Relaxed structures: amorphous Co65B15Hf14Cr6

A learned potential made each cell by melting and quenching, and DFT then relaxed it at 0 K.

A cell of the glass, with its volume free (15 B, 65 Co, 6 Cr and 14 Hf atoms), relaxed in r2SCAN:
100
Lattice="10.4937 0 0 0 10.4937 0 0 0 10.4937" pbc="T T T"
Co 2.187 1.573 0.013
B 8.49 2.766 0.089
Co 3.948 3.488 0.143
Co 6.726 7.636 0.147
Co 8.863 8.963 0.156
B 2.664 5.056 0.486
Hf 9.986 6.651 0.636
Hf 0.445 10.27 0.607
Hf 2.662 7.547 0.78
Hf 4.912 10.231 0.841
B 8.282 0.151 1.249
B 7.223 9.211 1.164
Co 6.969 1.854 1.338
Co 9.596 4.102 1.404
B 2.587 0.594 1.748
Co 9.483 1.748 1.749
Co 4.116 1.903 1.762
Co 7.292 5.589 1.812
Co 5.66 3.737 1.923
Co 3.896 5.308 1.942
Hf 1.652 2.924 1.972
Co 1.377 5.494 2.153
Co 8.209 7.773 2.282
Hf 5.625 7.587 2.425
Co 3.065 9.331 2.561
Co 0.668 8.139 2.697
Co 6.781 10.176 2.728
Co 1.039 0.157 3.012
B 8.017 1.239 3
Co 9.426 5.802 3.045
Co 9.198 9.953 2.989
B 10.439 4.113 3.348
Co 5.702 1.615 3.512
Cr 7.919 3.466 3.465
B 2.856 4.903 3.529
Cr 3.35 7.092 3.608
Co 5.562 5.263 3.716
Co 4.117 3.333 3.816
Co 4.954 9.596 4.161
Co 9.352 7.868 4.271
Hf 2.912 1.017 4.376
Hf 10.133 1.786 4.426
Co 1.645 3.602 4.427
Co 7.225 8.683 4.414
B 0.115 9.542 4.44
Co 7.608 6.002 4.504
Hf 1.079 6.245 4.6
Co 2.123 8.922 4.797
Co 7.407 0.955 4.963
Co 9.857 4.453 5.229
Co 3.615 5.16 5.379
B 9.393 6.375 5.611
Hf 5.467 7.139 5.59
Co 8.926 9.858 5.611
Co 5.085 0.793 5.905
Co 8.261 2.861 5.991
Hf 5.918 3.748 5.995
Co 0.824 0.091 6.062
Co 0.181 8.162 6.114
Co 3.484 2.787 6.219
Co 3.881 9.163 6.304
Co 6.52 9.427 6.492
B 1.508 1.977 6.607
Cr 1.549 4.357 6.611
Co 2.632 6.968 6.562
Co 8.148 7.61 6.559
Co 8.335 5.063 6.847
Co 9.348 1.167 7.099
B 3.567 4.43 7.316
Co 2.994 0.655 7.358
Co 7.02 0.972 7.46
B 4.869 1.772 7.619
Co 4.696 5.946 7.596
Co 1.785 9.051 7.563
Cr 10.332 3.316 7.724
Hf 0.104 6.281 7.845
Co 6.181 7.763 8.139
Hf 9.488 9.38 8.143
Co 4.941 10.035 8.309
Cr 7.85 3.04 8.391
Co 6.795 5.419 8.371
Co 0.812 0.875 8.483
Cr 2.39 2.915 8.516
Co 5.03 3.626 8.535
Co 3.511 7.795 8.596
Co 2.645 5.498 8.862
Co 8.415 7.149 8.953
Co 4.107 1.459 9.446
Co 6.967 9.682 9.406
Co 9.058 4.699 9.55
Co 0.887 8.175 9.515
Co 6.328 1.595 9.62
Co 2.825 9.855 9.583
B 5.043 8.378 9.735
Co 8.727 0.893 9.793
Co 10.485 2.519 10.068
Co 0.936 4.592 10.111
Hf 5.016 5.857 10.217
B 7.567 5.821 10.291
Co 6.832 3.944 10.46

A cell of the glass, with its volume free (15 B, 65 Co, 6 Cr and 14 Hf atoms), relaxed in r2SCAN:
100
Lattice="10.4871 0 0 0 10.4871 0 0 0 10.4871" pbc="T T T"
Co 2.942 6.692 0.028
Co 10.185 0.084 0.122
B 7.477 6.475 0.245
Co 7.695 0.513 0.25
Co 0.321 5.549 0.382
Co 5.528 6.613 0.414
B 8.746 9.143 0.505
Cr 0.527 8.323 0.869
Co 2.399 3.903 1.068
Co 5.256 3.469 1.244
Hf 5.232 0.696 1.308
Co 7.467 2.568 1.313
Co 2.864 8.913 1.523
Co 2.459 0.799 1.659
Co 9.513 1.555 1.701
B 4.06 7.304 1.704
B 7.365 9.572 1.732
Co 9.949 4.098 1.861
Co 3.992 5.305 1.887
Co 7.534 7.559 1.934
B 0.529 0.088 2.099
Co 5.413 8.775 2.091
Hf 7.437 4.972 2.158
Co 0.998 2.418 2.339
Co 9.653 6.778 2.258
Co 9.342 9.452 2.387
Hf 1.655 6.188 2.666
Co 7.57 0.714 2.882
B 5.25 4.494 3.149
Co 5.594 6.585 3.183
Co 1.223 8.999 3.157
Co 6.242 2.707 3.263
Hf 3.66 2.683 3.494
Co 3.63 10.235 3.481
Co 8.729 3.007 3.625
Co 3.683 7.933 3.74
Cr 7.041 8.924 3.914
Co 1.747 1.012 3.998
Co 5.561 0.569 4.085
Co 9.599 5.176 4.114
Co 7.78 6.654 4.205
Hf 9.74 0.651 4.304
Co 1.117 3.624 4.252
Cr 3.819 5.38 4.502
B 7.425 1.797 4.669
B 1.861 7.621 4.659
Hf 9.883 7.937 4.71
Hf 6.621 4.344 5.167
Co 1.329 5.798 5.335
Co 2.075 9.569 5.278
Co 5.842 7.017 5.592
Co 7.528 0.015 5.702
Co 3.469 1.25 5.899
Co 5.755 2.048 5.868
Co 3.384 7.24 5.943
Hf 4.832 9.494 6.035
Co 0.987 1.653 6.128
Co 10.232 4.071 6.081
Co 8.331 5.826 6.312
Co 7.683 8.255 6.279
Hf 2.713 3.781 6.49
B 10.247 6.089 6.509
Co 10.17 9.941 6.636
Hf 8.621 2.18 6.798
Cr 1.223 7.758 6.803
Co 4.899 5.207 6.932
B 4.704 7.244 7.382
Cr 2.059 10.281 7.415
B 1.006 5.294 7.486
Co 9.439 7.574 7.619
Co 6.421 0.883 7.789
Co 4.641 2.543 7.839
Co 6.696 3.743 7.873
Co 0.401 3.161 8.039
Co 2.934 6.049 7.97
Co 5.734 8.764 8.231
Co 2.416 1.942 8.317
Co 3.151 8.414 8.331
Hf 6.977 6.504 8.368
Co 0.214 0.927 8.486
Co 9.6 5.268 8.456
Hf 8.349 9.72 8.52
Co 4.291 0.367 8.756
Co 0.511 9.066 8.875
Co 0.948 6.844 9.071
B 4.616 7.053 9.121
Co 1.703 4.447 9.353
Hf 4.426 4.567 9.524
B 6.096 10.301 9.57
Co 6.141 2.185 9.751
Hf 9.099 2.906 9.886
Co 9.126 7.376 10.037
Co 2.314 10.454 9.974
Co 6.988 4.467 10.138
B 2.159 8.46 10.052
Co 3.589 2.204 10.322
Cr 4.463 8.839 10.312
Co 1.121 2.224 10.396
B 8.823 5.385 10.444
Co 6.88 8.611 10.431

A cell of the glass, with its volume free (15 B, 65 Co, 6 Cr and 14 Hf atoms), relaxed in r2SCAN:
100
Lattice="10.4766 0 0 0 10.4766 0 0 0 10.4766" pbc="T T T"
Hf 9.178 7.105 0.014
Co 8.622 9.769 0.038
Co 1.887 1.109 0.189
B 6.302 6.164 0.222
Co 3.886 10.172 0.181
Co 1.256 3.54 0.391
Co 9.524 4.633 0.493
Hf 5.88 3.637 0.613
Co 0.368 9.01 0.635
Hf 3.252 5.326 0.663
Co 6.973 8.007 1.153
Co 4.978 1.275 1.425
Co 2.766 7.911 1.433
Co 0.907 5.987 1.488
Co 7.454 5.437 1.658
Cr 3.013 2.633 1.787
B 8.857 8.86 1.785
Co 4.993 9.155 1.827
Cr 8.391 2.998 1.928
B 0.029 3.901 2.027
Co 10.028 0.122 2.142
Hf 7.259 0.256 2.132
Co 5.313 6.624 2.277
Co 0.618 2.073 2.428
Hf 2.44 10.363 2.445
Co 1.771 4.256 2.937
Co 9.505 5.445 2.881
Co 4.677 4.339 2.963
Co 8.152 7.301 3.063
Hf 0.269 8.021 3.109
Co 3.046 6.314 3.189
B 4.142 8.256 3.423
Co 6.391 2.426 3.596
Co 4.985 0.062 3.662
Co 3.996 2.136 3.835
Co 6.231 8.388 3.756
Co 8.744 9.546 3.844
Hf 9.082 1.783 4.236
Hf 7.021 5.095 4.296
Co 2.408 8.309 4.404
Co 1.712 2.125 4.47
Co 1.118 6.06 4.457
Co 0.821 10.306 4.491
Co 10.437 4.003 4.551
Co 4.787 6.553 4.781
B 5.161 3.52 4.858
Co 3.101 0.22 5.038
Cr 3.048 4.376 5.001
Co 9.29 6.212 5.108
Co 8.08 8.101 5.485
Hf 6.793 0.135 5.568
Co 4.555 8.915 5.564
B 6.136 7.746 5.702
Co 9.563 10.182 5.945
Co 0.138 7.964 5.984
Co 6.692 2.77 6.102
Co 2.659 6.635 6.16
Hf 3.908 2.193 6.47
Co 1.095 3.375 6.484
Co 5.013 4.705 6.471
Co 1.428 0.983 6.65
Cr 8.713 4.417 6.728
Co 0.491 5.578 6.846
Co 6.879 6.221 6.836
B 4.507 10.348 6.91
Hf 2.261 9.111 7.06
Hf 9.643 1.803 7.219
B 8.524 9.134 7.163
Co 4.692 7.069 7.316
Co 6.507 8.85 7.357
B 6.664 4.38 7.573
Co 8.804 7.182 7.677
Co 5.787 0.845 8.034
Hf 2.909 4.699 8.018
Co 7.969 0.267 8.294
Co 7.656 2.732 8.322
Co 0.694 7.448 8.387
Co 10.194 9.578 8.421
Co 5.316 3.081 8.486
B 9.719 5.658 8.506
Co 4.444 9.076 8.485
Co 3.317 0.758 8.607
Co 1.544 2.491 8.639
B 1.243 0.437 8.724
Co 9.97 3.713 8.867
B 8.099 8.8 8.857
Co 5.28 5.411 8.965
Co 2.949 7.058 8.985
Co 6.7 7.344 9.12
Co 7.784 5.106 9.199
Co 0.954 5.477 9.556
Co 2.109 9.188 9.678
B 5.045 1.4 9.854
Co 3.539 2.846 10
Cr 6.252 9.763 10.014
B 8.252 3.325 10.12
Hf 9.879 1.459 10.329
Co 7.13 1.556 10.255
B 1.433 7.268 10.427
Cr 4.748 7.625 10.395

A cell of the glass, with its volume free (15 B, 65 Co, 6 Cr and 14 Hf atoms), relaxed in r2SCAN:
100
Lattice="10.4846 0 0 0 10.4846 0 0 0 10.4846" pbc="T T T"
Co 7.906 5.675 0.221
B 9.586 0.039 0.323
Cr 1.771 0.06 0.263
Cr 0.299 1.873 0.302
B 2.398 2.15 0.65
Co 6.062 1.329 0.682
Co 9.315 3.763 0.728
Co 8.815 8.033 0.668
B 6.121 4.857 0.828
B 4.728 10.128 1.234
Co 0.62 7.924 1.327
Hf 2.631 6.225 1.562
Cr 4.846 8.025 1.569
Co 8.853 1.628 1.831
Co 0.942 4.16 1.79
Co 2.805 9.225 1.757
Hf 7.317 9.909 1.821
Co 3.707 1.274 1.893
Co 6.998 6.944 1.944
Co 0.003 10.029 2.038
Co 5.462 2.999 2.085
Co 7.45 4.318 2.252
Co 5.022 5.373 2.372
Cr 0.826 1.84 2.57
Hf 9.526 5.874 2.553
B 9.433 3.438 2.723
Hf 3.071 3.47 3.195
B 3.335 8.021 3.219
Co 7.17 2.083 3.36
Co 1.353 8.042 3.425
Co 9.323 8.304 3.44
Co 4.714 9.744 3.363
Co 8.961 0.156 3.768
Co 5.035 7.194 3.798
Hf 2.397 0.139 3.888
B 9.5 2.246 3.942
Co 7.012 8.45 3.856
Co 0.524 3.906 4.071
Co 4.703 1.824 4.239
Co 5.795 4.089 4.249
Co 2.973 5.927 4.228
Co 7.151 6.08 4.212
Co 6.436 0.259 4.479
Co 8.281 3.842 4.512
Co 0.363 1.191 5.014
B 8.562 7.512 5.202
Co 0.198 9.129 5.186
Hf 0.557 6.467 5.282
Co 8.34 1.528 5.543
B 2.015 4.405 5.456
Hf 3.059 8.257 5.6
Co 2.315 2.263 5.74
Co 8.155 9.467 5.746
Co 4.017 3.97 5.756
Co 8.822 5.596 5.837
Co 4.998 6.245 5.844
Co 5.708 8.706 5.752
Co 6.208 2.302 6.21
B 6.71 0.263 6.436
Hf 10.223 3.198 6.441
B 9.836 0.121 6.47
Co 6.63 4.632 6.455
Hf 4.256 0.417 6.586
Co 2.743 6.003 6.695
Co 1.448 10.415 6.672
Co 7.049 7.062 6.791
Co 2.171 3.993 7.642
Co 0.46 5.559 7.622
Hf 9.301 8.266 7.644
Cr 8.302 0.744 7.689
Co 4.171 2.63 7.721
Co 7.87 3.111 7.907
Co 4.522 4.98 7.867
Cr 1.488 7.841 7.862
Co 6.572 9.367 7.86
Co 8.669 5.602 8.064
Hf 4.535 7.647 8.25
B 5.915 3.294 8.29
Co 2.813 9.697 8.515
Co 10.367 0.365 8.648
Hf 2.01 1.703 8.55
Co 6.126 1.263 8.67
Co 6.522 5.191 8.845
B 4.808 10.012 8.797
Co 10.19 3.275 8.922
Co 2.667 5.82 9.186
Co 7.303 7.474 9.334
B 8.53 4.208 9.463
Co 8.132 9.816 9.659
Co 0.16 8.959 9.83
Co 8.509 1.662 9.906
Co 4.033 0.923 9.974
Hf 10.468 6.128 10.012
Co 1.581 3.976 10.107
Co 2.396 7.892 10.15
Hf 4.21 3.67 10.238
Co 5.888 9.142 10.215
Co 6.898 3.321 10.304
B 3.823 9.326 10.316
Co 5.193 6.393 10.444
